Relaxed structures from a DFT study of a free-standing (001) film of 6 cation layers cut from brookite (Pbca) TiO2; indexed on a 9.2 × 5.4 × 5.1 Å cell, with 2 × (O added as a peroxide) on each face per 50 Å² cell

They can include metastable forms, forms that only their symmetry keeps from distorting, and reference structures, such as a clean host or a free molecule. Many lattices were held, and may come from another functional. Learned potentials proposed many of the starting structures, and made any amorphous part.

A film (52 O and 24 Ti atoms), relaxed in r2SCAN+rVV10:
76
Lattice="5.4414 0 0 0 9.1668 0 0 0 29.3" pbc="T T F"
O 0.856 2.15 6.985
O 3.577 2.409 6.987
O 3.353 6.452 7.482
O 0.633 7.275 7.482
Ti 4.794 1.326 7.714
Ti 2.073 3.231 7.714
O 3.388 5.033 7.816
O 0.664 8.693 7.822
O 3.433 0.043 8.438
O 0.715 4.515 8.44
Ti 4.87 5.94 8.73
Ti 2.15 7.785 8.73
O 4.866 2.045 9.379
O 2.145 2.513 9.38
O 3.469 6.827 9.88
O 0.749 6.896 9.88
Ti 3.231 1.052 10.219
Ti 0.51 3.507 10.22
O 4.603 4.71 10.379
O 1.884 9.014 10.38
O 4.615 0.048 11.128
O 1.896 4.508 11.129
Ti 3.255 5.785 11.408
Ti 0.533 7.941 11.406
O 3.278 2.054 11.872
O 0.558 2.501 11.869
O 4.831 6.687 12.32
O 2.111 7.039 12.318
Ti 4.925 1.186 12.765
Ti 2.204 3.371 12.763
O 3.548 4.631 13.014
O 0.828 9.092 13.014
O 3.542 0.066 13.705
O 0.822 4.491 13.704
Ti 4.919 5.743 13.97
Ti 2.197 7.979 13.971
O 4.847 2.099 14.437
O 2.127 2.461 14.44
O 3.32 6.68 14.86
O 0.6 7.042 14.862
Ti 3.249 1.161 15.328
Ti 0.528 3.398 15.33
O 4.625 4.65 15.596
O 1.904 9.075 15.595
O 4.619 0.049 16.286
O 1.898 4.51 16.285
Ti 3.242 5.77 16.537
Ti 0.521 7.955 16.536
O 3.336 2.102 16.981
O 0.615 2.453 16.98
O 4.888 6.64 17.43
O 2.168 7.087 17.428
Ti 4.913 1.2 17.894
Ti 2.192 3.355 17.892
O 3.551 4.633 18.171
O 0.831 9.092 18.171
O 3.563 0.127 18.92
O 0.843 4.43 18.921
Ti 4.936 5.634 19.08
Ti 2.215 8.089 19.081
O 4.698 2.245 19.42
O 1.978 2.314 19.42
O 3.301 6.628 19.92
O 0.581 7.095 19.921
Ti 3.297 1.356 20.57
Ti 0.576 3.202 20.57
O 4.732 4.625 20.86
O 2.012 9.098 20.862
O 4.781 0.447 21.48
O 2.058 4.109 21.485
Ti 3.373 5.91 21.586
Ti 0.652 7.815 21.586
O 4.813 1.866 21.818
O 2.093 2.689 21.818
O 1.87 6.733 22.313
O 4.591 6.99 22.315

A film (52 O and 24 Ti atoms), relaxed in r2SCAN+rVV10:
76
Lattice="5.4414 0 0 0 9.1668 0 0 0 29.4" pbc="T T F"
O 3.546 2.127 6.993
O 0.842 2.268 7.057
O 4.008 5.847 7.175
O 0.83 7.341 7.542
Ti 4.9 1.284 7.767
Ti 2.22 3.178 7.783
O 0.708 8.775 7.811
O 3.498 4.732 7.917
O 3.491 0.017 8.634
O 0.823 4.502 8.599
Ti 4.952 5.831 8.784
Ti 2.096 7.979 8.962
O 4.899 2.053 9.449
O 2.202 2.495 9.465
O 3.285 6.683 9.755
O 0.576 7.007 9.966
Ti 3.302 1.101 10.33
Ti 0.535 3.497 10.284
O 4.623 4.695 10.494
O 1.857 9.086 10.504
O 1.899 4.514 11.22
O 4.606 0.068 11.26
Ti 3.252 5.783 11.425
Ti 0.51 7.933 11.541
O 3.307 2.091 11.98
O 0.588 2.495 11.966
O 4.791 6.705 12.395
O 2.117 7.061 12.37
Ti 4.951 1.217 12.876
Ti 2.206 3.392 12.864
O 3.536 4.659 13.09
O 0.825 9.103 13.143
O 3.539 0.08 13.802
O 0.811 4.505 13.791
Ti 4.898 5.744 14.057
Ti 2.203 7.992 14.051
O 4.84 2.117 14.545
O 2.121 2.476 14.539
O 3.307 6.687 14.95
O 0.588 7.049 14.945
Ti 3.241 1.167 15.423
Ti 0.529 3.414 15.429
O 4.615 4.665 15.679
O 1.904 9.075 15.688
O 4.615 0.058 16.378
O 1.89 4.522 16.38
Ti 3.236 5.786 16.633
Ti 0.517 7.959 16.615
O 3.327 2.109 17.077
O 0.607 2.466 17.074
O 4.882 6.648 17.52
O 2.16 7.095 17.519
Ti 4.908 1.204 17.987
Ti 2.188 3.363 17.985
O 3.547 4.642 18.261
O 0.827 9.102 18.261
O 3.559 0.135 19.014
O 0.838 4.44 19.015
Ti 4.931 5.643 19.173
Ti 2.206 8.102 19.175
O 1.973 2.324 19.514
O 4.693 2.252 19.514
O 3.295 6.638 20.011
O 0.574 7.105 20.013
Ti 3.293 1.367 20.663
Ti 0.571 3.211 20.663
O 4.726 4.635 20.952
O 2.006 9.108 20.952
O 4.775 0.457 21.575
O 2.053 4.118 21.576
Ti 3.366 5.92 21.677
Ti 0.645 7.824 21.678
O 4.809 1.876 21.912
O 2.09 2.699 21.911
O 1.863 6.743 22.406
O 4.584 7 22.407

A film (52 O and 24 Ti atoms), relaxed in r2SCAN+rVV10:
76
Lattice="5.4414 0 0 0 9.1668 0 0 0 29.3" pbc="T T F"
O 0.855 2.166 7.011
O 3.576 2.423 7.013
O 3.353 6.466 7.509
O 0.633 7.29 7.509
Ti 4.794 1.341 7.741
Ti 2.072 3.245 7.741
O 3.386 5.047 7.845
O 0.663 8.709 7.849
O 3.432 0.058 8.465
O 0.713 4.529 8.467
Ti 4.869 5.954 8.757
Ti 2.148 7.8 8.757
O 4.865 2.06 9.406
O 2.144 2.528 9.407
O 3.467 6.841 9.907
O 0.747 6.911 9.907
Ti 3.231 1.066 10.245
Ti 0.509 3.522 10.246
O 4.601 4.725 10.406
O 1.882 9.03 10.406
O 4.613 0.064 11.157
O 1.893 4.523 11.158
Ti 3.253 5.8 11.435
Ti 0.532 7.957 11.433
O 3.277 2.068 11.901
O 0.557 2.517 11.898
O 4.831 6.701 12.346
O 2.111 7.055 12.344
Ti 4.923 1.203 12.794
Ti 2.202 3.383 12.793
O 3.549 4.644 13.04
O 0.828 9.11 13.04
O 3.543 0.083 13.736
O 0.822 4.503 13.735
Ti 4.919 5.754 13.993
Ti 2.197 7.999 13.995
O 4.847 2.114 14.47
O 2.127 2.476 14.473
O 3.314 6.69 14.88
O 0.594 7.062 14.883
Ti 3.253 1.179 15.365
Ti 0.532 3.41 15.367
O 4.626 4.664 15.622
O 1.904 9.092 15.622
O 4.622 0.079 16.311
O 1.901 4.51 16.31
Ti 3.234 5.775 16.549
Ti 0.512 7.982 16.548
O 3.328 2.112 17.03
O 0.608 2.475 17.028
O 4.865 6.671 17.44
O 2.146 7.087 17.437
Ti 4.901 1.222 17.948
Ti 2.18 3.365 17.946
O 3.554 4.636 18.192
O 0.834 9.119 18.193
O 3.555 0.121 18.922
O 0.836 4.467 18.921
Ti 4.919 5.669 19.083
Ti 2.197 8.084 19.083
O 4.738 2.23 19.513
O 2.018 2.36 19.514
O 3.24 6.598 19.915
O 0.52 7.155 19.916
Ti 3.257 1.31 20.599
Ti 0.538 3.277 20.599
O 4.784 4.735 20.895
O 2.063 9.02 20.897
O 4.92 0.659 21.593
O 2.201 3.93 21.593
Ti 3.32 5.922 21.596
Ti 0.599 7.832 21.597
O 0.263 1.835 21.783
O 2.983 2.752 21.784
O 1.765 6.645 22.289
O 4.486 7.109 22.289

A film (52 O and 24 Ti atoms), relaxed in r2SCAN+rVV10:
76
Lattice="5.4414 0 0 0 9.1668 0 0 0 29.4" pbc="T T F"
O 3.567 2.143 7.022
O 0.863 2.28 7.085
O 4.024 5.864 7.203
O 0.848 7.355 7.569
Ti 4.918 1.297 7.795
Ti 2.238 3.192 7.812
O 0.721 8.786 7.843
O 3.515 4.748 7.944
O 0.841 4.515 8.626
O 3.507 0.031 8.66
Ti 4.97 5.844 8.811
Ti 2.114 7.993 8.989
O 4.918 2.065 9.477
O 2.221 2.509 9.494
O 3.304 6.698 9.784
O 0.595 7.019 9.993
Ti 0.553 3.51 10.313
Ti 3.32 1.114 10.358
O 4.64 4.707 10.52
O 1.874 9.099 10.531
O 1.916 4.527 11.25
O 4.624 0.082 11.289
Ti 3.27 5.796 11.452
Ti 0.528 7.947 11.567
O 3.325 2.103 12.009
O 0.605 2.509 11.996
O 4.809 6.716 12.421
O 2.135 7.075 12.395
Ti 4.968 1.231 12.906
Ti 2.223 3.404 12.894
O 3.557 4.67 13.116
O 0.845 9.119 13.168
O 3.56 0.095 13.833
O 0.833 4.516 13.822
Ti 4.918 5.753 14.081
Ti 2.224 8.009 14.075
O 4.861 2.13 14.577
O 2.141 2.488 14.571
O 3.322 6.695 14.969
O 0.603 7.067 14.964
Ti 3.265 1.182 15.46
Ti 0.553 3.424 15.466
O 4.636 4.676 15.705
O 1.924 9.09 15.714
O 4.638 0.086 16.403
O 1.914 4.52 16.406
Ti 3.248 5.787 16.645
Ti 0.528 7.982 16.627
O 3.341 2.116 17.126
O 0.621 2.485 17.122
O 4.879 6.676 17.529
O 2.157 7.093 17.527
Ti 4.918 1.224 18.04
Ti 2.198 3.37 18.04
O 3.571 4.643 18.283
O 0.85 9.126 18.283
O 3.571 0.126 19.015
O 0.852 4.475 19.015
Ti 4.935 5.676 19.176
Ti 2.209 8.094 19.176
O 4.751 2.236 19.605
O 2.03 2.366 19.606
O 3.251 6.605 20.005
O 0.532 7.164 20.006
Ti 3.271 1.318 20.69
Ti 0.549 3.283 20.689
O 4.797 4.743 20.987
O 2.076 9.027 20.987
O 4.934 0.665 21.683
O 2.214 3.937 21.682
Ti 3.329 5.929 21.684
Ti 0.609 7.84 21.687
O 0.277 1.841 21.874
O 2.998 2.761 21.874
O 1.775 6.653 22.378
O 4.496 7.116 22.377

A film (52 O and 24 Ti atoms), relaxed in r2SCAN+rVV10:
76
Lattice="5.4414 0 0 0 9.1668 0 0 0 29.6" pbc="T T F"
O 0.685 2.321 7.007
O 3.463 2.189 7.098
O 3.577 3.656 7.065
O 2.746 6.957 7.472
O 4.02 6.409 7.583
Ti 5.007 1.22 7.949
Ti 1.943 3.24 7.862
O 0.743 8.945 7.945
O 3.495 0.168 8.706
O 0.808 4.539 8.695
Ti 2.052 8.072 8.809
Ti 4.89 5.834 9.099
O 4.93 2.069 9.574
O 2.133 2.498 9.575
O 0.591 7.071 9.86
O 3.296 6.68 9.97
Ti 3.253 1.109 10.386
Ti 0.567 3.436 10.478
O 4.58 4.644 10.587
O 1.903 9.061 10.622
O 4.617 0.068 11.334
O 1.883 4.51 11.361
Ti 3.233 5.83 11.565
Ti 0.543 8.008 11.573
O 3.324 2.102 12.088
O 0.591 2.481 12.103
O 4.846 6.681 12.448
O 2.099 7.056 12.485
Ti 4.898 1.192 12.999
Ti 2.245 3.386 12.983
O 3.557 4.65 13.234
O 0.807 9.079 13.203
O 3.524 0.085 13.898
O 0.828 4.5 13.913
Ti 4.91 5.745 14.122
Ti 2.188 7.98 14.162
O 4.847 2.108 14.658
O 2.131 2.474 14.659
O 3.318 6.69 15.037
O 0.593 7.048 15.032
Ti 3.228 1.167 15.549
Ti 0.539 3.428 15.536
O 4.629 4.668 15.79
O 1.892 9.074 15.778
O 4.609 0.055 16.448
O 1.902 4.507 16.5
Ti 3.239 5.77 16.715
Ti 0.486 7.941 16.706
O 3.318 2.097 17.224
O 0.646 2.462 17.197
O 4.852 6.666 17.62
O 2.134 7.072 17.602
Ti 4.932 1.228 18.049
Ti 2.186 3.382 18.167
O 0.835 9.093 18.324
O 3.543 4.648 18.363
O 3.584 0.074 19.086
O 0.818 4.469 19.097
Ti 4.903 5.666 19.303
Ti 2.138 8.059 19.252
O 4.864 2.154 19.623
O 2.155 2.48 19.835
O 3.236 6.665 20.12
O 0.54 7.111 20.136
Ti 3.344 1.181 20.627
Ti 0.487 3.33 20.807
O 4.616 4.66 20.99
O 1.949 9.145 20.954
O 1.94 4.429 21.673
O 4.733 0.391 21.777
Ti 3.219 5.985 21.804
Ti 0.54 7.88 21.818
O 4.609 1.823 22.047
O 1.432 3.313 22.415
O 4.594 6.898 22.527
O 1.891 7.034 22.593

A film (52 O and 24 Ti atoms), relaxed in r2SCAN+rVV10:
76
Lattice="5.4414 0 0 0 9.1668 0 0 0 29.7" pbc="T T F"
O 0.678 2.319 7.01
O 3.457 2.184 7.104
O 3.571 3.652 7.066
O 2.742 6.955 7.477
O 4.016 6.409 7.59
Ti 1.937 3.236 7.864
Ti 5.002 1.218 7.958
O 0.739 8.945 7.954
O 3.492 0.167 8.713
O 0.804 4.536 8.701
Ti 2.05 8.072 8.816
Ti 4.887 5.834 9.104
O 4.926 2.069 9.581
O 2.129 2.497 9.578
O 0.59 7.069 9.865
O 3.294 6.679 9.976
Ti 3.247 1.111 10.396
Ti 0.568 3.436 10.481
O 4.577 4.643 10.591
O 1.9 9.06 10.628
O 4.614 0.068 11.341
O 1.881 4.509 11.368
Ti 3.235 5.825 11.57
Ti 0.54 8.004 11.579
O 3.318 2.1 12.098
O 0.589 2.482 12.108
O 4.846 6.68 12.451
O 2.1 7.056 12.489
Ti 4.901 1.192 12.995
Ti 2.238 3.39 12.999
O 3.554 4.649 13.24
O 0.812 9.082 13.205
O 3.535 0.085 13.912
O 0.821 4.494 13.917
Ti 4.919 5.741 14.13
Ti 2.193 7.981 14.159
O 4.848 2.104 14.663
O 2.124 2.469 14.674
O 3.317 6.697 15.028
O 0.594 7.062 15.039
Ti 3.249 1.185 15.543
Ti 0.522 3.425 15.572
O 4.621 4.672 15.785
O 1.906 9.082 15.79
O 4.63 0.084 16.497
O 1.888 4.517 16.462
Ti 3.204 5.776 16.703
Ti 0.54 7.974 16.707
O 3.342 2.11 17.213
O 0.595 2.487 17.252
O 4.853 6.685 17.594
O 2.124 7.067 17.604
Ti 4.902 1.163 18.123
Ti 2.206 3.341 18.132
O 3.561 4.657 18.334
O 0.828 9.099 18.361
O 3.542 0.106 19.075
O 0.865 4.524 19.111
Ti 4.874 5.731 19.22
Ti 2.194 8.056 19.306
O 2.148 2.488 19.727
O 4.852 2.097 19.837
O 3.312 6.669 20.123
O 0.515 7.098 20.12
Ti 0.555 3.332 20.598
Ti 3.392 1.095 20.887
O 4.637 4.63 21.001
O 1.95 9 20.989
O 4.702 0.222 21.749
Ti 0.44 7.949 21.744
Ti 3.504 5.93 21.837
O 1.424 2.756 22.112
O 2.699 2.21 22.226
O 1.87 5.515 22.635
O 1.984 6.982 22.598
O 4.763 6.848 22.69
